Relaxed point defects in MgCd2Hg2Se5 (C2)

Each is one defect in a periodic cell, named by the atoms that it adds and removes. Nearby atoms may have rearranged, and its site needn't be the most stable one. Unless it was free, the lattice is the bulk crystal's, which may come from another functional.

One Se vacancy (Cd12Hg12Mg6Se29), relaxed in r2SCAN+rVV10:
59
Lattice="0.0102 9.1248 6.8164 0 18.2496 0 -13.5604 0 -0.0223" pbc="T T T"
Mg -13.516 18.243 0.042
Mg -6.754 9.155 0.051
Se -4.796 10.739 0.441
Se -11.482 1.443 0.656
Se -4.84 4.587 0.688
Se -11.556 7.584 0.675
Se -11.639 13.666 0.687
Se -4.751 16.715 0.79
Hg -2.561 3.393 0.922
Hg -2.684 14.994 1.126
Hg -9.5 12.186 1.328
Hg -9.325 18.206 1.342
Hg -9.446 6.092 1.358
Hg -2.93 9.239 1.409
Se -0.569 4.652 2.025
Se -7.379 7.636 2.025
Se -0.681 10.658 1.977
Se -7.425 13.744 1.976
Se -0.798 16.791 2.015
Se -7.336 19.864 2.038
Cd -5.411 12.123 2.591
Cd -12.243 9.116 2.725
Cd -12.291 15.261 2.707
Cd -12.14 21.242 2.674
Cd -5.338 18.329 2.819
Cd -5.443 6.029 2.883
Se -3.344 7.568 3.428
Se -10.178 10.633 3.398
Se -3.367 13.636 3.366
Se -10.182 16.72 3.385
Se -10.131 22.79 3.421
Cd -8.123 9.125 4.084
Cd -1.314 12.114 4.07
Cd -8.107 15.217 4.057
Cd -1.441 18.25 4.126
Cd -1.324 6.022 4.214
Cd -8.001 21.394 4.159
Hg -3.712 20.251 4.417
Se -6.098 10.711 4.749
Se -12.896 7.649 4.837
Se -12.921 13.754 4.803
Se -6.112 16.811 4.83
Se -12.976 19.824 4.754
Se -5.827 22.648 4.873
Hg -10.843 12.213 5.444
Hg -4.04 15.218 5.368
Hg -10.877 18.289 5.437
Hg -4.158 9.049 5.468
Hg -10.816 24.349 5.49
Se -2.137 22.511 5.958
Se -1.965 10.555 6.14
Se -8.706 13.661 6.12
Se -8.755 19.739 6.114
Se -8.636 25.757 6.115
Se -2.011 16.732 6.19
Mg -6.627 24.231 6.75
Mg -6.735 12.135 6.778
Mg -13.536 15.268 6.785
Mg -0.053 21.306 6.804
